Relaxed structures: P-3m1 Co2AlSi2(0001) on Fm-3m Cu(111)

3 cells of Co2AlSi2(0001) on 7 of Cu(111), with [01-10] along [2-31]; the film is strained by −0.7% and −0.7% in the plane and +0.6% along its normal. The learned potential PET-MAD placed the film on the substrate, for up to three pairs of terminations. DFT then relaxed up to 6 Å on each side of the interface, with the rest of the substrate held and the rest of the film rigid, and the same atoms of each slab alone.

The interface (9 Al, 18 Co, 42 Cu and 18 Si atoms), relaxed in r2SCAN+rVV10:
87
Lattice="-1.262 6.5574 0 -5.0479 -4.3716 0 0 0 38.4" pbc="T T F"
Cu -5.047 -1.462 7.09
Cu -2.523 -1.462 7.09
Cu -3.785 0.724 7.09
Cu -1.261 0.724 7.09
Cu -5.047 2.91 7.09
Cu -2.523 2.91 7.09
Cu -1.261 5.095 7.09
Cu -5.048 -2.92 9.117
Cu -3.786 -0.734 9.117
Cu -1.262 -0.734 9.117
Cu -5.048 1.452 9.117
Cu -2.524 1.452 9.117
Cu -3.786 3.638 9.117
Cu -1.262 3.638 9.117
Cu -3.781 -2.184 11.15
Cu -5.043 0.002 11.15
Cu -2.519 0.002 11.15
Cu -6.305 2.188 11.15
Cu -3.781 2.188 11.15
Cu -1.257 2.188 11.15
Cu -2.519 4.374 11.15
Cu -5.055 -1.464 13.195
Cu -2.509 -1.46 13.195
Cu -3.786 0.744 13.194
Cu -1.273 0.724 13.202
Cu -5.047 2.932 13.202
Cu -2.523 2.915 13.204
Cu -1.247 5.095 13.203
Cu -5.088 -2.948 15.243
Cu -1.207 -0.753 15.248
Cu -3.778 -0.728 15.176
Cu -5.047 1.515 15.245
Cu -2.529 1.469 15.28
Cu -3.758 3.643 15.279
Cu -1.265 3.624 15.273
Cu -3.857 -2.181 17.16
Cu -2.483 -0.069 17.172
Cu -5.001 0.064 17.157
Cu -3.761 2.14 17.413
Cu -1.221 2.229 17.41
Cu -2.565 4.383 17.416
Cu -6.296 2.194 18.059
Si -2.128 0.856 19.167
Si -4.496 3.638 19.165
Si -0.9 4.299 19.166
Co -5.42 -2.211 19.89
Co -1.649 -1.387 19.888
Co -4.246 1.465 19.893
Al -3.77 -0.712 20.642
Al -2.508 2.932 20.721
Al -5.032 -4.354 20.769
Co -3.342 -2.885 21.437
Co -5.867 0.006 21.439
Co -2.1 0.746 21.438
Si -5.448 -2.161 22.277
Si -1.677 -1.437 22.277
Si -4.19 1.467 22.278
Si -3.348 -2.895 23.686
Si -5.88 0.015 23.687
Si -2.093 0.753 23.687
Co -5.454 -2.167 24.532
Co -1.668 -1.438 24.532
Co -4.191 1.476 24.532
Al -5.033 -4.353 25.282
Al -3.771 -0.71 25.282
Al -2.509 2.933 25.282
Co -3.351 -2.895 26.033
Co -5.875 0.019 26.033
Co -2.089 0.748 26.033
Si -5.454 -2.165 26.869
Si -1.668 -1.436 26.869
Si -4.192 1.478 26.869
Si -3.35 -2.893 28.304
Si -5.874 0.022 28.304
Si -2.088 0.75 28.304
Co -5.454 -2.164 29.099
Co -1.668 -1.436 29.099
Co -4.191 1.478 29.099
Al -5.033 -4.35 29.973
Al -3.771 -0.707 29.973
Al -2.509 2.936 29.973
Co -3.349 -2.893 30.654
Co -5.873 0.021 30.654
Co -2.087 0.75 30.654
Si -5.453 -2.164 31.4
Si -1.667 -1.436 31.4
Si -4.191 1.479 31.4

The strained slab of P-3m1 Co2AlSi2(0001) alone (9 Al, 18 Co and 18 Si atoms), relaxed in r2SCAN+rVV10:
45
Lattice="-1.262 6.5574 0 -5.0479 -4.3716 0 0 0 25.6" pbc="T T F"
Si -3.343 -2.891 6.657
Si -5.867 0.023 6.657
Si -2.081 0.752 6.657
Co -5.445 -2.163 7.409
Co -1.659 -1.434 7.409
Co -4.183 1.48 7.409
Al -5.024 -4.349 8.116
Al -3.762 -0.706 8.116
Al -2.5 2.937 8.116
Co -3.341 -2.892 8.962
Co -5.864 0.022 8.962
Co -2.079 0.751 8.962
Si -5.445 -2.163 9.777
Si -1.659 -1.435 9.777
Si -4.183 1.48 9.777
Si -3.345 -2.892 11.196
Si -5.869 0.022 11.196
Si -2.083 0.751 11.196
Co -5.447 -2.165 12.049
Co -1.661 -1.436 12.049
Co -4.185 1.478 12.049
Al -5.026 -4.35 12.799
Al -3.764 -0.707 12.799
Al -2.502 2.936 12.799
Co -3.344 -2.893 13.55
Co -5.868 0.022 13.55
Co -2.082 0.75 13.55
Si -5.448 -2.162 14.386
Si -1.662 -1.434 14.386
Si -4.186 1.481 14.386
Si -3.344 -2.89 15.821
Si -5.867 0.024 15.821
Si -2.082 0.753 15.821
Co -5.447 -2.162 16.616
Co -1.661 -1.433 16.616
Co -4.185 1.481 16.616
Al -5.026 -4.347 17.49
Al -3.764 -0.704 17.49
Al -2.502 2.939 17.49
Co -3.342 -2.891 18.171
Co -5.866 0.024 18.171
Co -2.08 0.752 18.171
Si -5.447 -2.162 18.916
Si -1.661 -1.433 18.916
Si -4.185 1.481 18.916
